Relaxed structures from a DFT study of the gas-phase insertion MoO2I2 + SiH2 → MoO2(SiH2I)I

They can include metastable forms and fragments. Learned potentials proposed many of the starting structures.

A free molecule (2 H, 2 I, 1 Mo, 2 O and 1 Si atoms, singlet), relaxed in ωB97X-D3(BJ):
8
pbc="F F F"
Mo 0.403 0.762 -0.636
I -0.27 3.327 -0.542
O 2.05 0.717 -0.36
O 0.042 0.257 -2.187
Si -0.206 -1.348 0.568
H -1.156 -2.338 0.017
H 0.627 -1.924 1.645
I -1.49 0.547 1.495
